Relaxed structures from a DFT study of an adlayer of SiH3 on Mo(321)

They can include metastable forms and reference structures, such as a clean host or a free molecule. Learned potentials proposed many of the starting structures, and made any amorphous part.

A slab (H15Mo66Si5), relaxed in rev-vdW-DF2 with the first 30 atoms held:
86
Lattice="9.9571 0 0 -1.9914 11.1768 0 0 0 25" pbc="T T F"
Mo 0 0 6
Mo 7.966 1.863 6
Mo 5.974 3.726 6
Mo 3.983 5.588 6
Mo 1.991 7.451 6
Mo 0 9.314 6
Mo 2.987 0.532 6.841
Mo 0.996 2.395 6.841
Mo 8.961 4.258 6.841
Mo 6.97 6.121 6.841
Mo 4.978 7.983 6.841
Mo 2.987 9.846 6.841
Mo 5.974 1.065 7.683
Mo 3.983 2.927 7.683
Mo 1.991 4.79 7.683
Mo 0 6.653 7.683
Mo 7.966 8.516 7.683
Mo 5.974 10.379 7.683
Mo 8.961 1.597 8.525
Mo 6.97 3.46 8.525
Mo 4.978 5.322 8.525
Mo 2.987 7.185 8.525
Mo 0.996 9.048 8.525
Mo -0.996 10.911 8.525
Mo 3.983 0.266 9.366
Mo 1.991 2.129 9.366
Mo 0 3.992 9.366
Mo 7.966 5.854 9.366
Mo 5.974 7.717 9.366
Mo 3.983 9.58 9.366
Mo 6.995 0.792 10.22
Mo 4.972 2.649 10.186
Mo 2.991 4.513 10.19
Mo 1.017 6.381 10.227
Mo -0.989 8.248 10.196
Mo 6.98 10.117 10.192
Mo 7.996 3.169 11.03
Mo 2.025 8.763 11.03
Mo 0.041 1.33 11.088
Mo 6.024 5.05 11.082
Mo 4.03 6.91 11.052
Mo 0.047 10.634 11.079
Mo 3.011 1.853 11.942
Mo 1.012 3.726 11.913
Mo -0.986 5.541 11.901
Mo 7.011 7.431 11.909
Mo 5.02 9.282 11.888
Mo 3.006 11.134 11.867
Mo 7.955 0.498 12.744
Mo 5.975 2.384 12.699
Mo 4.029 4.259 12.691
Mo 2.021 6.078 12.724
Mo 0.015 7.951 12.744
Mo 7.974 9.846 12.722
Mo 7.02 4.829 13.521
Mo 2.986 8.476 13.539
Mo 1.021 10.41 13.509
Mo 0.966 1.007 13.599
Mo 8.953 2.877 13.619
Mo 4.971 6.667 13.556
Mo 3.957 1.569 14.275
Mo 7.943 7.198 14.28
Mo 5.995 9.041 14.313
Mo 4.004 10.905 14.283
Mo 2.075 3.479 14.409
Mo -0.023 5.449 14.411
Si 6.809 2.08 15.021
Si 4.254 4.753 15.145
Si 0.986 7.808 15.077
Si -1.786 10.216 15.204
H 4.312 6.385 15.331
H 2.649 8.051 15.303
H 0.349 0.665 15.38
H 8.681 2.516 15.386
H 2.833 2.321 15.64
H 6.797 0.547 15.739
H 0.954 6.273 15.727
H 6.61 10.199 15.741
H 2.699 4.599 15.77
Si 0.146 3.385 15.91
H -0.594 4.894 16.099
H 6.671 2.726 16.371
H 5.012 4.32 16.358
H 0.684 8.442 16.403
H -1.062 9.787 16.439
H -0.125 2.914 17.306

A slab (H15Mo66Si5), relaxed in rev-vdW-DF2 with the first 30 atoms held:
86
Lattice="9.9571 0 0 -1.9914 11.1768 0 0 0 25" pbc="T T F"
Mo 0 0 6
Mo 7.966 1.863 6
Mo 5.974 3.726 6
Mo 3.983 5.588 6
Mo 1.991 7.451 6
Mo 0 9.314 6
Mo 2.987 0.532 6.841
Mo 0.996 2.395 6.841
Mo 8.961 4.258 6.841
Mo 6.97 6.121 6.841
Mo 4.978 7.983 6.841
Mo 2.987 9.846 6.841
Mo 5.974 1.065 7.683
Mo 3.983 2.927 7.683
Mo 1.991 4.79 7.683
Mo 0 6.653 7.683
Mo 7.966 8.516 7.683
Mo 5.974 10.379 7.683
Mo 8.961 1.597 8.525
Mo 6.97 3.46 8.525
Mo 4.978 5.322 8.525
Mo 2.987 7.185 8.525
Mo 0.996 9.048 8.525
Mo -0.996 10.911 8.525
Mo 3.983 0.266 9.366
Mo 1.991 2.129 9.366
Mo 0 3.992 9.366
Mo 7.966 5.854 9.366
Mo 5.974 7.717 9.366
Mo 3.983 9.58 9.366
Mo 6.984 0.797 10.204
Mo 4.997 2.651 10.224
Mo 2.998 4.52 10.201
Mo 0.997 6.372 10.22
Mo -0.982 8.249 10.191
Mo 6.987 10.109 10.223
Mo 3.999 6.901 11.032
Mo 2.025 8.756 11.044
Mo 0.024 1.332 11.052
Mo 8.001 3.19 11.061
Mo 6.009 5.042 11.062
Mo 0.053 10.644 11.074
Mo 3.022 1.857 11.869
Mo 1.019 3.704 11.928
Mo -0.98 5.579 11.873
Mo 6.979 7.424 11.908
Mo 4.986 9.288 11.861
Mo 3.02 11.124 11.929
Mo 7.974 0.512 12.746
Mo 6.01 2.369 12.729
Mo 4.012 4.254 12.732
Mo 0.029 7.992 12.716
Mo 7.998 9.804 12.695
Mo 2.039 6.092 12.756
Mo 1.033 1.017 13.549
Mo 4.971 6.635 13.521
Mo 0.989 10.383 13.506
Mo 8.976 2.932 13.588
Mo 6.976 4.769 13.605
Mo 2.999 8.493 13.571
Mo 4.035 1.567 14.28
Mo 2.029 3.433 14.317
Mo 0.086 5.438 14.345
Mo 7.998 7.2 14.296
Mo 3.962 10.937 14.299
Mo 5.955 9.118 14.354
Si 9.009 0.204 15.06
Si 4.916 3.928 15.085
Si 0.941 7.804 15.08
H 0.8 0.223 15.188
H 6.595 4.17 15.318
H 2.603 8.052 15.333
H 8.571 2.724 15.359
H 7.194 9.759 15.527
H 5.087 2.283 15.635
H 0.892 6.259 15.791
Si 5.906 7.031 15.806
Si 0.031 3.5 15.903
H 1.585 2.864 16.04
H 7.552 6.852 16.082
H 5.53 8.668 16.102
H 0.563 8.505 16.357
H 8.83 0.684 16.47
H 4.601 4.419 16.467
H 5.519 6.563 17.172
H -0.322 3.22 17.329

A slab (H15Mo66Si5), relaxed in rev-vdW-DF2 with the first 30 atoms held:
86
Lattice="9.9571 0 0 -1.9914 11.1768 0 0 0 25" pbc="T T F"
Mo 0 0 6
Mo 7.966 1.863 6
Mo 5.974 3.726 6
Mo 3.983 5.588 6
Mo 1.991 7.451 6
Mo 0 9.314 6
Mo 2.987 0.532 6.841
Mo 0.996 2.395 6.841
Mo 8.961 4.258 6.841
Mo 6.97 6.121 6.841
Mo 4.978 7.983 6.841
Mo 2.987 9.846 6.841
Mo 5.974 1.065 7.683
Mo 3.983 2.927 7.683
Mo 1.991 4.79 7.683
Mo 0 6.653 7.683
Mo 7.966 8.516 7.683
Mo 5.974 10.379 7.683
Mo 8.961 1.597 8.525
Mo 6.97 3.46 8.525
Mo 4.978 5.322 8.525
Mo 2.987 7.185 8.525
Mo 0.996 9.048 8.525
Mo -0.996 10.911 8.525
Mo 3.983 0.266 9.366
Mo 1.991 2.129 9.366
Mo 0 3.992 9.366
Mo 7.966 5.854 9.366
Mo 5.974 7.717 9.366
Mo 3.983 9.58 9.366
Mo 6.992 0.793 10.223
Mo 4.988 2.653 10.197
Mo 2.989 4.512 10.192
Mo 1.02 6.388 10.218
Mo -0.984 8.245 10.199
Mo 6.988 10.115 10.217
Mo 0.032 1.336 11.044
Mo 6 5.038 11.034
Mo 2.036 8.768 11.03
Mo 7.999 3.181 11.059
Mo 4.03 6.895 11.066
Mo 0.039 10.633 11.076
Mo 3.006 1.859 11.899
Mo 1.016 3.718 11.899
Mo -0.983 5.569 11.904
Mo 6.995 7.427 11.889
Mo 5.025 9.277 11.91
Mo 3.005 11.148 11.886
Mo 8.001 0.513 12.732
Mo 5.999 2.382 12.725
Mo 4.015 4.228 12.722
Mo 2.038 6.105 12.703
Mo 0.019 7.968 12.722
Mo 7.987 9.829 12.742
Mo 1.014 1.068 13.534
Mo 2.964 8.473 13.545
Mo 1.04 10.375 13.489
Mo 8.955 2.878 13.59
Mo 7.015 4.794 13.553
Mo 4.996 6.651 13.57
Mo 4.004 1.535 14.305
Mo 7.926 7.321 14.316
Mo 5.965 9.064 14.28
Mo 4.048 10.876 14.297
Mo 2.033 3.522 14.372
Mo 0.058 5.359 14.367
Si 6.928 2.052 15.079
Si 0.922 7.79 15.059
Si 4.25 4.696 15.183
H 0.84 0.368 15.257
H 8.611 2.256 15.306
H 4.344 6.346 15.343
H 2.569 8.07 15.315
H 7.04 0.421 15.674
H 0.997 6.242 15.688
H 2.678 4.623 15.765
Si 7.843 5.252 15.846
Si 1.968 1.472 15.868
H 3.525 0.799 15.961
H -0.499 4.944 16.097
H 7.607 6.892 16.128
H 4.946 4.274 16.437
H 0.536 8.421 16.372
H 6.616 2.567 16.454
H 7.443 4.811 17.218
H 1.639 1.159 17.295

A slab (H18Mo66Si6), relaxed in rev-vdW-DF2 with the first 30 atoms held:
90
Lattice="9.9571 0 0 -1.9914 11.1768 0 0 0 25" pbc="T T F"
Mo 0 0 6
Mo 7.966 1.863 6
Mo 5.974 3.726 6
Mo 3.983 5.588 6
Mo 1.991 7.451 6
Mo 0 9.314 6
Mo 2.987 0.532 6.841
Mo 0.996 2.395 6.841
Mo 8.961 4.258 6.841
Mo 6.97 6.121 6.841
Mo 4.978 7.983 6.841
Mo 2.987 9.846 6.841
Mo 5.974 1.065 7.683
Mo 3.983 2.927 7.683
Mo 1.991 4.79 7.683
Mo 0 6.653 7.683
Mo 7.966 8.516 7.683
Mo 5.974 10.379 7.683
Mo 8.961 1.597 8.525
Mo 6.97 3.46 8.525
Mo 4.978 5.322 8.525
Mo 2.987 7.185 8.525
Mo 0.996 9.048 8.525
Mo -0.996 10.911 8.525
Mo 3.983 0.266 9.366
Mo 1.991 2.129 9.366
Mo 0 3.992 9.366
Mo 7.966 5.854 9.366
Mo 5.974 7.717 9.366
Mo 3.983 9.58 9.366
Mo 6.993 0.795 10.226
Mo 4.984 2.651 10.198
Mo 2.989 4.515 10.187
Mo 1.019 6.383 10.226
Mo -0.991 8.239 10.198
Mo 6.971 10.103 10.187
Mo 8.006 3.184 11.048
Mo 5.998 5.034 11.03
Mo 2.032 8.772 11.048
Mo 0.023 10.622 11.03
Mo 0.047 1.319 11.066
Mo 4.03 6.907 11.066
Mo 3.005 1.823 11.901
Mo 1.029 3.702 11.922
Mo -0.989 5.559 11.892
Mo 6.988 7.412 11.901
Mo 5.012 9.29 11.922
Mo 2.993 11.147 11.892
Mo 8.005 0.524 12.695
Mo 5.998 2.365 12.729
Mo 4.001 4.244 12.699
Mo 2.03 6.112 12.695
Mo 0.024 7.954 12.729
Mo 7.984 9.832 12.699
Mo 7.005 4.776 13.546
Mo 1.031 10.364 13.546
Mo 1.009 1.054 13.573
Mo 8.96 2.858 13.582
Mo 4.991 6.643 13.573
Mo 2.986 8.447 13.581
Mo 3.978 1.723 14.325
Mo 7.961 7.311 14.325
Mo 2.04 3.511 14.352
Mo 0.029 5.308 14.357
Mo 6.023 9.101 14.352
Mo 4.012 10.896 14.357
Si 6.922 2.112 15.068
Si 0.948 7.701 15.068
Si 4.291 4.664 15.183
Si -1.683 10.252 15.183
H 0.438 0.743 15.347
H 8.602 2.278 15.303
H 4.418 6.333 15.346
H 2.629 7.866 15.303
H 6.994 0.531 15.647
H 1.02 6.12 15.647
H 2.705 4.685 15.699
H 6.686 10.277 15.697
Si 7.812 5.263 15.839
Si 1.838 10.851 15.839
H 3.653 1.317 16.131
H -0.536 4.934 16.09
H 7.636 6.906 16.131
H 3.447 10.522 16.09
H 6.609 2.606 16.452
H 4.925 4.293 16.484
H 0.636 8.195 16.452
H -1.05 9.878 16.484
H 7.404 4.828 17.211
H 1.431 10.416 17.212

A slab (H18Mo66Si6), relaxed in rev-vdW-DF2 with the first 30 atoms held:
90
Lattice="9.9571 0 0 -1.9914 11.1768 0 0 0 25" pbc="T T F"
Mo 0 0 6
Mo 7.966 1.863 6
Mo 5.974 3.726 6
Mo 3.983 5.588 6
Mo 1.991 7.451 6
Mo 0 9.314 6
Mo 2.987 0.532 6.841
Mo 0.996 2.395 6.841
Mo 8.961 4.258 6.841
Mo 6.97 6.121 6.841
Mo 4.978 7.983 6.841
Mo 2.987 9.846 6.841
Mo 5.974 1.065 7.683
Mo 3.983 2.927 7.683
Mo 1.991 4.79 7.683
Mo 0 6.653 7.683
Mo 7.966 8.516 7.683
Mo 5.974 10.379 7.683
Mo 8.961 1.597 8.525
Mo 6.97 3.46 8.525
Mo 4.978 5.322 8.525
Mo 2.987 7.185 8.525
Mo 0.996 9.048 8.525
Mo -0.996 10.911 8.525
Mo 3.983 0.266 9.366
Mo 1.991 2.129 9.366
Mo 0 3.992 9.366
Mo 7.966 5.854 9.366
Mo 5.974 7.717 9.366
Mo 3.983 9.58 9.366
Mo 6.987 0.796 10.22
Mo 4.982 2.651 10.194
Mo 2.982 4.514 10.19
Mo 1.019 6.38 10.232
Mo -0.983 8.24 10.193
Mo 6.982 10.115 10.183
Mo 0.03 1.328 11.042
Mo 6 5.036 11.036
Mo 2.035 8.766 11.028
Mo 8.009 3.18 11.063
Mo 4.03 6.896 11.065
Mo 0.056 10.63 11.073
Mo 3.005 1.859 11.905
Mo 1.003 3.696 11.924
Mo -0.985 5.57 11.913
Mo 6.991 7.407 11.896
Mo 5.021 9.275 11.89
Mo 3.013 11.146 11.892
Mo 7.966 0.493 12.722
Mo 5.998 2.388 12.727
Mo 4.001 4.23 12.695
Mo 2.031 6.087 12.709
Mo 0.049 7.963 12.74
Mo 7.985 9.802 12.657
Mo 1.081 10.373 13.522
Mo 1.023 0.975 13.595
Mo 8.94 2.859 13.617
Mo 6.999 4.783 13.556
Mo 4.999 6.652 13.57
Mo 3.007 8.475 13.551
H 9.202 1.079 14.215
Mo 4.01 1.558 14.305
Mo 7.961 7.353 14.323
Mo 5.966 9.096 14.337
Mo 4.036 10.906 14.316
Mo 1.99 3.555 14.413
Mo 0.015 5.363 14.4
Si 6.838 2.176 15.116
Si 4.274 4.682 15.148
Si 1.015 7.743 15.074
Si -1.669 10.072 15.146
H 4.405 6.33 15.346
H 2.694 7.967 15.294
H 8.494 2.542 15.393
H 6.963 0.595 15.682
H 2.662 4.717 15.68
H 1.011 6.185 15.699
H 6.74 10.252 15.682
Si 1.962 1.419 15.859
Si 7.755 5.335 15.853
H 3.615 1.209 16.099
H -0.592 5.017 16.126
H 7.595 6.987 16.122
H 1.649 3.041 16.161
H 0.735 8.337 16.424
H 6.479 2.689 16.478
H 4.865 4.264 16.456
H -1.034 9.799 16.473
H 1.613 0.976 17.244
H 7.342 4.926 17.233

A slab (H18Mo66Si6), relaxed in rev-vdW-DF2 with the first 30 atoms held:
90
Lattice="9.9571 0 0 -1.9914 11.1768 0 0 0 25" pbc="T T F"
Mo 0 0 6
Mo 7.966 1.863 6
Mo 5.974 3.726 6
Mo 3.983 5.588 6
Mo 1.991 7.451 6
Mo 0 9.314 6
Mo 2.987 0.532 6.841
Mo 0.996 2.395 6.841
Mo 8.961 4.258 6.841
Mo 6.97 6.121 6.841
Mo 4.978 7.983 6.841
Mo 2.987 9.846 6.841
Mo 5.974 1.065 7.683
Mo 3.983 2.927 7.683
Mo 1.991 4.79 7.683
Mo 0 6.653 7.683
Mo 7.966 8.516 7.683
Mo 5.974 10.379 7.683
Mo 8.961 1.597 8.525
Mo 6.97 3.46 8.525
Mo 4.978 5.322 8.525
Mo 2.987 7.185 8.525
Mo 0.996 9.048 8.525
Mo -0.996 10.911 8.525
Mo 3.983 0.266 9.366
Mo 1.991 2.129 9.366
Mo 0 3.992 9.366
Mo 7.966 5.854 9.366
Mo 5.974 7.717 9.366
Mo 3.983 9.58 9.366
Mo 6.992 0.794 10.221
Mo 4.984 2.651 10.199
Mo 2.989 4.514 10.184
Mo 1.019 6.385 10.228
Mo -0.988 8.238 10.201
Mo 6.978 10.103 10.187
Mo 8.004 3.184 11.048
Mo 5.997 5.037 11.033
Mo 0.035 10.619 11.046
Mo 0.044 1.32 11.062
Mo 4.031 6.905 11.068
Mo 2.031 8.777 11.054
Mo 3.005 1.821 11.902
Mo 1.027 3.702 11.915
Mo -0.989 5.558 11.895
Mo 6.988 7.411 11.906
Mo 5.022 9.282 11.913
Mo 3.002 11.155 11.883
Mo 8.019 0.523 12.692
Mo 6.001 2.373 12.733
Mo 4 4.244 12.701
Mo 2.029 6.108 12.692
Mo 0.022 7.948 12.735
Mo 7.992 9.827 12.702
Mo 1 1.062 13.549
Mo 7.002 4.771 13.545
Mo 8.96 2.856 13.585
Mo 4.984 6.641 13.581
Mo 2.989 8.454 13.595
Mo 1.05 10.367 13.579
Mo 3.96 1.734 14.317
Mo 7.963 7.318 14.323
Mo 5.988 9.106 14.345
Mo 4.042 10.906 14.307
Mo 2.046 3.502 14.354
Mo 0.026 5.285 14.353
Si 6.93 2.075 15.075
Si 0.944 7.644 15.064
Si 4.29 4.657 15.184
Si -1.762 10.264 15.187
H 0.47 0.737 15.339
H 8.607 2.237 15.299
H 2.619 7.85 15.305
H 4.407 6.327 15.353
H 0.674 10.29 15.374
H 2.705 4.671 15.707
H 1.018 6.083 15.658
H 6.616 10.325 15.682
H 6.814 0.505 15.751
Si 7.808 5.268 15.835
Si 2.144 10.877 15.892
H 3.537 1.253 16.093
H -0.545 4.904 16.083
H 7.639 6.909 16.129
H 6.624 2.612 16.443
H 0.624 8.175 16.434
H 4.93 4.278 16.481
H -1.137 9.892 16.496
H 7.395 4.832 17.205
H 1.905 10.43 17.302

A slab (H18Mo66Si6), relaxed in rev-vdW-DF2 with the first 30 atoms held:
90
Lattice="9.9571 0 0 -1.9914 11.1768 0 0 0 25" pbc="T T F"
Mo 0 0 6
Mo 7.966 1.863 6
Mo 5.974 3.726 6
Mo 3.983 5.588 6
Mo 1.991 7.451 6
Mo 0 9.314 6
Mo 2.987 0.532 6.841
Mo 0.996 2.395 6.841
Mo 8.961 4.258 6.841
Mo 6.97 6.121 6.841
Mo 4.978 7.983 6.841
Mo 2.987 9.846 6.841
Mo 5.974 1.065 7.683
Mo 3.983 2.927 7.683
Mo 1.991 4.79 7.683
Mo 0 6.653 7.683
Mo 7.966 8.516 7.683
Mo 5.974 10.379 7.683
Mo 8.961 1.597 8.525
Mo 6.97 3.46 8.525
Mo 4.978 5.322 8.525
Mo 2.987 7.185 8.525
Mo 0.996 9.048 8.525
Mo -0.996 10.911 8.525
Mo 3.983 0.266 9.366
Mo 1.991 2.129 9.366
Mo 0 3.992 9.366
Mo 7.966 5.854 9.366
Mo 5.974 7.717 9.366
Mo 3.983 9.58 9.366
Mo 6.985 0.789 10.228
Mo 4.984 2.654 10.192
Mo 2.991 4.534 10.196
Mo 1.019 6.38 10.22
Mo -0.998 8.24 10.181
Mo 6.977 10.109 10.188
Mo 0.037 1.321 11.049
Mo 8.003 3.17 11.03
Mo 2.018 8.765 11.03
Mo 6.021 5.044 11.074
Mo 4.016 6.923 11.079
Mo 0.053 10.651 11.093
Mo 3.016 1.871 11.898
Mo 1.018 3.691 11.891
Mo -0.978 5.542 11.873
Mo 6.989 7.432 11.919
Mo 4.991 9.307 11.897
Mo 2.996 11.141 11.915
Mo 8.004 9.824 12.648
Mo 7.998 0.488 12.729
Mo 6.025 2.376 12.727
Mo 3.992 4.247 12.687
Mo 0.004 7.98 12.691
Mo 1.976 6.077 12.752
Mo 8.968 2.894 13.543
Mo 7.002 4.827 13.509
Mo 1.059 10.408 13.549
Mo 0.989 1.037 13.618
Mo 4.949 6.59 13.582
Mo 2.971 8.472 13.614
Mo 4.047 1.627 14.319
Mo -0.011 5.358 14.339
Mo 7.935 7.152 14.265
Mo 1.944 3.575 14.41
Mo 6.023 9.035 14.39
Mo 4.001 11.008 14.425
Si 0.822 7.719 15.025
Si 6.957 2.226 15.077
Si -1.768 10.212 15.093
H 0.115 0.783 15.219
Si 4.233 4.6 15.155
H 8.613 2.55 15.316
H 4.355 6.241 15.341
H 2.694 8.068 15.376
H 6.764 7.871 15.622
H 6.959 0.691 15.733
H 2.659 4.689 15.722
H 6.62 10.155 15.731
H 0.801 6.194 15.771
Si 2.104 1.499 15.864
Si 4.126 8.9 15.913
H 3.748 1.343 16.136
H 1.515 3.071 16.138
H 3.47 10.415 16.134
H 6.65 2.852 16.404
H 4.926 4.221 16.425
H 0.692 8.378 16.371
H -1.068 9.889 16.372
H 1.681 0.954 17.186
H 3.869 8.397 17.299

A slab (H21Mo66Si7), relaxed in rev-vdW-DF2 with the first 30 atoms held:
94
Lattice="9.9571 0 0 -1.9914 11.1768 0 0 0 25" pbc="T T F"
Mo 0 0 6
Mo 7.966 1.863 6
Mo 5.974 3.726 6
Mo 3.983 5.588 6
Mo 1.991 7.451 6
Mo 0 9.314 6
Mo 2.987 0.532 6.841
Mo 0.996 2.395 6.841
Mo 8.961 4.258 6.841
Mo 6.97 6.121 6.841
Mo 4.978 7.983 6.841
Mo 2.987 9.846 6.841
Mo 5.974 1.065 7.683
Mo 3.983 2.927 7.683
Mo 1.991 4.79 7.683
Mo 0 6.653 7.683
Mo 7.966 8.516 7.683
Mo 5.974 10.379 7.683
Mo 8.961 1.597 8.525
Mo 6.97 3.46 8.525
Mo 4.978 5.322 8.525
Mo 2.987 7.185 8.525
Mo 0.996 9.048 8.525
Mo -0.996 10.911 8.525
Mo 3.983 0.266 9.366
Mo 1.991 2.129 9.366
Mo 0 3.992 9.366
Mo 7.966 5.854 9.366
Mo 5.974 7.717 9.366
Mo 3.983 9.58 9.366
Mo 6.985 0.791 10.231
Mo 4.989 2.649 10.191
Mo 2.986 4.516 10.193
Mo 1.017 6.379 10.216
Mo -1 8.237 10.184
Mo 6.978 10.115 10.188
Mo 0.034 1.323 11.047
Mo 6.007 5.035 11.034
Mo 2.019 8.763 11.015
Mo 8.004 3.178 11.052
Mo 4.033 6.907 11.061
Mo 0.052 10.634 11.077
Mo 3.002 1.851 11.908
Mo 1.017 3.685 11.907
Mo -0.977 5.56 11.894
Mo 6.979 7.418 11.915
Mo 5.003 9.295 11.9
Mo 2.99 11.141 11.893
Mo 7.978 9.836 12.643
Mo 7.999 0.499 12.726
Mo 6.018 2.363 12.736
Mo 4.016 4.22 12.667
Mo 2.005 6.077 12.702
Mo 0.028 7.978 12.697
Mo 1.06 10.395 13.549
Mo 1.006 0.999 13.624
Mo 8.985 2.851 13.57
Mo 7.019 4.76 13.563
Mo 5.034 6.575 13.614
Mo 2.977 8.488 13.558
H 3.152 6.71 14.127
Mo 7.997 7.313 14.334
Mo 4.027 1.58 14.351
Mo 2.022 3.568 14.393
Mo 0.026 5.346 14.379
Mo 5.948 9.07 14.404
Mo 3.969 10.981 14.419
Si 0.916 7.773 15.048
Si 6.956 2.15 15.104
Si 4.413 4.478 15.135
Si -1.656 9.847 15.121
H 0.354 1.12 15.294
H 8.619 2.39 15.319
H 4.663 6.132 15.403
H 1.061 6.199 15.639
H 6.742 10.203 15.641
H 7.069 0.56 15.651
H 2.803 4.655 15.672
Si 2.017 1.452 15.875
Si 7.803 5.289 15.855
Si 3.789 8.82 15.851
H 1.622 3.051 16.143
H -0.539 4.997 16.121
H 7.682 6.944 16.137
H 5.42 8.633 16.129
H 3.694 1.39 16.152
H 3.566 10.443 16.176
H 0.763 8.316 16.445
H 6.698 2.637 16.497
H 4.979 4.056 16.454
H -1.051 9.971 16.483
H 1.68 0.944 17.235
H 7.387 4.882 17.234
H 3.409 8.312 17.206

A slab (H21Mo66Si7), relaxed in rev-vdW-DF2 with the first 30 atoms held:
94
Lattice="9.9571 0 0 -1.9914 11.1768 0 0 0 25" pbc="T T F"
Mo 0 0 6
Mo 7.966 1.863 6
Mo 5.974 3.726 6
Mo 3.983 5.588 6
Mo 1.991 7.451 6
Mo 0 9.314 6
Mo 2.987 0.532 6.841
Mo 0.996 2.395 6.841
Mo 8.961 4.258 6.841
Mo 6.97 6.121 6.841
Mo 4.978 7.983 6.841
Mo 2.987 9.846 6.841
Mo 5.974 1.065 7.683
Mo 3.983 2.927 7.683
Mo 1.991 4.79 7.683
Mo 0 6.653 7.683
Mo 7.966 8.516 7.683
Mo 5.974 10.379 7.683
Mo 8.961 1.597 8.525
Mo 6.97 3.46 8.525
Mo 4.978 5.322 8.525
Mo 2.987 7.185 8.525
Mo 0.996 9.048 8.525
Mo -0.996 10.911 8.525
Mo 3.983 0.266 9.366
Mo 1.991 2.129 9.366
Mo 0 3.992 9.366
Mo 7.966 5.854 9.366
Mo 5.974 7.717 9.366
Mo 3.983 9.58 9.366
Mo 6.973 0.787 10.183
Mo 5.002 2.661 10.225
Mo 2.992 4.508 10.196
Mo 1 6.378 10.189
Mo -0.973 8.245 10.224
Mo 6.975 10.106 10.198
Mo 0.022 1.309 11.03
Mo 4.017 6.891 11.048
Mo 0.036 10.634 11.049
Mo 8.021 3.181 11.061
Mo 6.013 5.051 11.052
Mo 2.032 8.771 11.06
Mo 2.991 1.832 11.888
Mo 1.014 3.698 11.921
Mo -0.965 5.578 11.912
Mo 6.969 7.433 11.888
Mo 4.993 9.272 11.905
Mo 3.014 11.155 11.908
Mo 7.981 0.523 12.691
Mo 6.008 2.376 12.681
Mo 4.009 4.225 12.734
Mo 2.027 6.106 12.674
Mo 0.039 7.956 12.708
Mo 7.997 9.812 12.722
Mo 6.972 4.711 13.549
Mo 2.992 8.518 13.548
Mo 1.034 1.058 13.551
Mo 8.965 2.898 13.575
Mo 5.037 6.638 13.595
Mo 0.996 10.302 13.576
Mo 2.007 3.567 14.339
Mo 5.941 9.219 14.321
Mo 4.012 1.553 14.353
Mo 0.032 5.361 14.396
Mo 7.96 7.21 14.395
Mo 4.02 10.966 14.357
Si 4.938 3.907 15.055
Si 2.294 6.488 15.142
Si -1.05 9.589 15.065
Si 8.272 0.907 15.186
H 6.605 4.035 15.222
H 8.382 2.567 15.336
H 2.481 8.14 15.337
H 0.635 9.687 15.289
H 4.667 6.516 15.386
H 0.713 6.554 15.643
H 6.689 0.944 15.708
H 5.005 2.344 15.657
H -1.112 8.03 15.72
Si 1.843 1.508 15.848
Si 6.024 7.289 15.946
H 3.452 1.159 16.083
H -0.324 4.663 16.102
H 5.393 8.854 16.072
H 1.725 3.137 16.151
H 4.68 4.436 16.439
H -1.334 10.1 16.447
H 8.908 0.552 16.493
Si 8.412 5.743 16.457
H 2.892 6.106 16.462
H 7.482 4.74 17.07
H 1.44 1.068 17.22
H 5.707 6.92 17.364
H -0.959 6.46 17.64

A slab (H21Mo66Si7), relaxed in rev-vdW-DF2 with the first 30 atoms held:
94
Lattice="9.9571 0 0 -1.9914 11.1768 0 0 0 25" pbc="T T F"
Mo 0 0 6
Mo 7.966 1.863 6
Mo 5.974 3.726 6
Mo 3.983 5.588 6
Mo 1.991 7.451 6
Mo 0 9.314 6
Mo 2.987 0.532 6.841
Mo 0.996 2.395 6.841
Mo 8.961 4.258 6.841
Mo 6.97 6.121 6.841
Mo 4.978 7.983 6.841
Mo 2.987 9.846 6.841
Mo 5.974 1.065 7.683
Mo 3.983 2.927 7.683
Mo 1.991 4.79 7.683
Mo 0 6.653 7.683
Mo 7.966 8.516 7.683
Mo 5.974 10.379 7.683
Mo 8.961 1.597 8.525
Mo 6.97 3.46 8.525
Mo 4.978 5.322 8.525
Mo 2.987 7.185 8.525
Mo 0.996 9.048 8.525
Mo -0.996 10.911 8.525
Mo 3.983 0.266 9.366
Mo 1.991 2.129 9.366
Mo 0 3.992 9.366
Mo 7.966 5.854 9.366
Mo 5.974 7.717 9.366
Mo 3.983 9.58 9.366
Mo 6.985 0.793 10.23
Mo 4.991 2.65 10.194
Mo 2.991 4.513 10.19
Mo 1.018 6.38 10.211
Mo -0.999 8.235 10.185
Mo 6.979 10.115 10.185
Mo 0.033 1.322 11.046
Mo 6.019 5.034 11.048
Mo 2.017 8.766 11.014
Mo 8.003 3.183 11.059
Mo 4.03 6.907 11.057
Mo 0.054 10.635 11.079
Mo 3.003 1.85 11.912
Mo 1.022 3.679 11.898
Mo -0.969 5.564 11.894
Mo 6.984 7.417 11.916
Mo 5.003 9.294 11.896
Mo 2.993 11.144 11.894
Mo 7.977 9.838 12.643
Mo 7.999 0.5 12.721
Mo 6.014 2.36 12.74
Mo 4.022 4.215 12.671
Mo 2.022 6.077 12.686
Mo 0.034 7.981 12.707
Mo 1.061 10.39 13.548
Mo 1 0.997 13.629
Mo 8.985 2.85 13.584
Mo 7.039 4.766 13.603
Mo 5.027 6.58 13.591
Mo 2.982 8.485 13.553
H 3.158 6.71 14.125
Mo 0.059 5.359 14.342
Mo 7.972 7.321 14.326
Mo 4.023 1.583 14.353
Mo 1.991 3.571 14.383
Mo 5.956 9.066 14.408
Mo 3.964 10.956 14.411
Si 6.944 2.087 15.1
Si 4.334 4.487 15.142
Si 0.932 7.751 15.051
Si -1.651 9.854 15.12
H 0.326 1.133 15.286
H 8.596 2.416 15.333
H 6.716 4.65 15.398
H 4.686 6.115 15.388
H 6.744 10.202 15.643
H 7.061 0.522 15.664
H 2.739 4.697 15.664
H 0.919 6.195 15.732
Si 3.793 8.807 15.85
Si 2.003 1.459 15.873
Si 8.137 5.341 15.935
H 1.592 3.056 16.136
H 7.545 6.89 16.11
H 5.428 8.626 16.131
H 3.675 1.394 16.154
H 3.529 10.431 16.163
H 0.775 8.333 16.431
H 6.67 2.615 16.477
H 4.907 4.051 16.455
H -1.047 9.964 16.485
H 1.657 0.956 17.234
H 3.417 8.297 17.204
H 7.87 4.893 17.341
